Relaxed structures: Fd-3m LaPt2(111) on P63/mmc Zr2InN(0001)

1 cell of LaPt2(111) on 3 of Zr2InN(0001), with [1-10] along [1-100]; the film is strained by +3.2% and +3.2% in the plane and −2.6% along its normal. The learned potential PET-MAD placed the film on the substrate, for up to three pairs of terminations. DFT then relaxed up to 6 Å on each side of the interface, with the rest of the substrate held and the rest of the film rigid, and the same atoms of each slab alone.

The interface (6 In, 6 La, 6 N, 12 Pt and 12 Zr atoms), relaxed in r2SCAN+rVV10:
42
Lattice="0 5.6905 0 -4.9281 -2.8452 0 0 0 40.32" pbc="T T F"
In -3.29 1.886 6.756
In -0.005 1.886 6.756
In -1.647 4.731 6.756
Zr -3.288 -1.897 9.25
Zr -1.645 0.948 9.25
Zr -0.003 3.793 9.25
N -3.286 0 10.472
N 0 0 10.472
N -1.643 2.845 10.472
Zr -1.643 -0.948 11.742
Zr -3.285 1.897 11.742
Zr 0 1.897 11.742
In -3.285 -1.897 14.211
In -1.643 0.948 14.211
In 0 3.794 14.211
Zr -1.636 -0.944 16.677
Zr -3.28 1.89 16.675
Zr -0.004 1.897 16.678
N -4.92 -2.839 17.901
N -3.284 -0.008 17.903
N -1.647 2.85 17.9
Zr -1.645 0.951 19.19
Zr -3.284 3.793 19.162
Zr -0.001 3.797 19.171
Pt -3.308 0.973 21.437
Pt -0.812 2.387 21.436
Pt -0.834 5.203 21.437
La -3.297 -1.884 22.349
La -1.651 0.969 24.262
Pt -3.294 -1.869 25.035
La -0.007 3.82 25.364
Pt -2.471 -0.445 27.155
Pt -0.01 0.978 27.156
Pt -2.47 2.401 27.158
La -0.01 3.822 28.821
Pt -1.652 0.972 29.33
La -3.3 -1.871 29.831
Pt -0.822 -0.437 31.487
Pt -3.293 0.962 31.48
Pt -0.841 2.407 31.484
La -3.295 -1.859 33.261
Pt -4.922 0.988 33.64

The strained slab of Fd-3m LaPt2(111) alone (6 La and 12 Pt atoms), relaxed in r2SCAN+rVV10:
18
Lattice="0 5.6905 0 -4.9281 -2.8452 0 0 0 25.6" pbc="T T F"
La -1.698 1.002 6.716
Pt -4.085 -0.332 8.135
Pt -4.304 2.48 8.109
Pt -1.686 3.737 8.111
La -1.693 0.987 9.906
Pt -3.329 -1.868 10.281
La -0.042 3.831 10.778
Pt -2.497 -0.45 12.495
Pt -0.036 0.973 12.496
Pt -2.496 2.396 12.498
La -0.037 3.817 14.161
Pt -1.678 0.967 14.67
La -3.327 -1.876 15.171
Pt -0.849 -0.442 16.827
Pt -3.32 0.957 16.82
Pt -0.867 2.402 16.824
La -3.321 -1.864 18.601
Pt -0.021 3.829 18.98

The interface (6 In, 6 La, 6 N, 12 Pt and 12 Zr atoms), relaxed in r2SCAN+rVV10:
42
Lattice="0 5.6905 0 -4.9281 -2.8452 0 0 0 40.32" pbc="T T F"
In -3.29 1.886 6.691
In -0.005 1.886 6.691
In -1.647 4.731 6.691
Zr -3.288 -1.897 9.185
Zr -1.645 0.948 9.185
Zr -0.003 3.793 9.185
N -3.286 0 10.407
N 0 0 10.407
N -1.643 2.845 10.407
Zr -1.643 -0.948 11.678
Zr -3.285 1.897 11.678
Zr 0 1.897 11.678
In -3.285 -1.897 14.146
In -1.643 0.948 14.146
In 0 3.794 14.146
Zr -4.925 -0.944 16.605
Zr -1.639 -0.946 16.61
Zr -3.282 1.897 16.624
N -3.28 -0.015 17.855
N -0.009 0.006 17.855
N -1.628 2.857 17.852
Zr -3.315 -1.866 19.117
Zr -1.594 0.965 19.114
Zr -0.005 3.746 19.121
Pt -4.924 -0.94 21.204
La -1.634 4.745 21.995
Pt -4.096 0.48 23.494
Pt -1.637 1.898 23.503
Pt -4.093 3.319 23.495
La -1.646 4.73 25.197
Pt -3.292 1.886 25.672
La -0.003 1.887 26.118
Pt -2.464 0.465 27.86
Pt -2.466 3.309 27.857
Pt -0.004 4.732 27.858
La -0.008 1.891 29.542
Pt -1.646 4.73 30.053
La -3.296 1.89 30.439
Pt -3.312 -0.951 32.222
Pt -0.799 0.487 32.219
Pt -0.813 3.284 32.22
La -3.296 1.908 33.641

The strained slab of Fd-3m LaPt2(111) alone (6 La and 12 Pt atoms), relaxed in r2SCAN+rVV10:
18
Lattice="0 5.6905 0 -4.9281 -2.8452 0 0 0 25.6" pbc="T T F"
Pt -4.801 -0.934 6.674
La -2.005 -0.892 6.988
Pt -1.645 1.87 8.808
Pt -4.114 -2.361 8.863
Pt -4.168 0.503 8.865
La -1.652 -0.947 10.404
Pt -3.273 1.898 10.976
La -4.925 -0.944 11.478
Pt -2.454 0.476 13.156
Pt -4.923 1.898 13.154
Pt -2.456 3.32 13.153
La -4.926 -0.944 14.838
Pt -1.637 4.741 15.349
La -3.286 1.901 15.735
Pt -3.303 -0.94 17.517
Pt -0.789 0.497 17.515
Pt -0.803 3.295 17.515
La -3.286 1.919 18.936

The interface (6 In, 6 La, 6 N, 12 Pt and 12 Zr atoms), relaxed in r2SCAN+rVV10:
42
Lattice="0 5.6905 0 -4.9281 -2.8452 0 0 0 40.32" pbc="T T F"
In -3.29 1.886 7.169
In -0.005 1.886 7.169
In -1.647 4.731 7.169
Zr -3.288 -1.897 9.663
Zr -1.645 0.948 9.663
Zr -0.003 3.793 9.663
N -3.286 0 10.885
N 0 0 10.885
N -1.643 2.845 10.885
Zr -1.643 -0.948 12.156
Zr -3.285 1.897 12.156
Zr 0 1.897 12.156
In -3.285 -1.897 14.624
In -1.643 0.948 14.624
In 0 3.794 14.624
Zr -4.925 -0.95 17.095
Zr -3.283 1.894 17.085
Zr -1.639 4.742 17.086
N -3.279 0.009 18.324
N -4.914 2.834 18.325
N -1.647 2.84 18.322
Zr -3.305 -1.849 19.59
Zr -1.578 0.936 19.592
Zr -0.028 3.739 19.591
Pt -0.001 1.892 21.782
La -3.284 1.881 22.298
La -1.637 4.731 22.918
Pt -4.134 -2.342 24.61
Pt -4.093 0.418 24.621
Pt -1.575 1.915 24.608
La -1.621 4.737 26.282
Pt -3.256 1.898 26.796
La -4.901 -0.945 27.283
Pt -2.431 0.479 28.968
Pt -4.899 1.901 28.966
Pt -2.433 3.323 28.965
La -4.9 -0.94 30.641
Pt -1.614 4.742 31.104
La -3.259 1.908 32.347
Pt -3.3 -0.938 33.198
Pt -0.77 0.521 33.195
Pt -0.768 3.289 33.204

The strained slab of Fd-3m LaPt2(111) alone (6 La and 12 Pt atoms), relaxed in r2SCAN+rVV10:
18
Lattice="0 5.6905 0 -4.9281 -2.8452 0 0 0 25.6" pbc="T T F"
La -3.291 1.921 7.179
Pt -4.905 -0.994 7.625
La -1.66 -0.917 8.291
Pt -4.094 0.496 9.794
Pt -1.637 1.912 9.823
Pt -4.087 3.318 9.858
La -1.626 4.716 11.598
Pt -3.263 1.858 12.038
La -4.905 -0.976 12.528
Pt -2.436 0.447 14.213
Pt -4.904 1.869 14.212
Pt -2.437 3.291 14.21
La -4.905 -0.971 15.886
Pt -1.618 4.71 16.35
La -3.264 1.876 17.593
Pt -3.305 -0.97 18.443
Pt -0.774 0.49 18.44
Pt -0.773 3.257 18.449
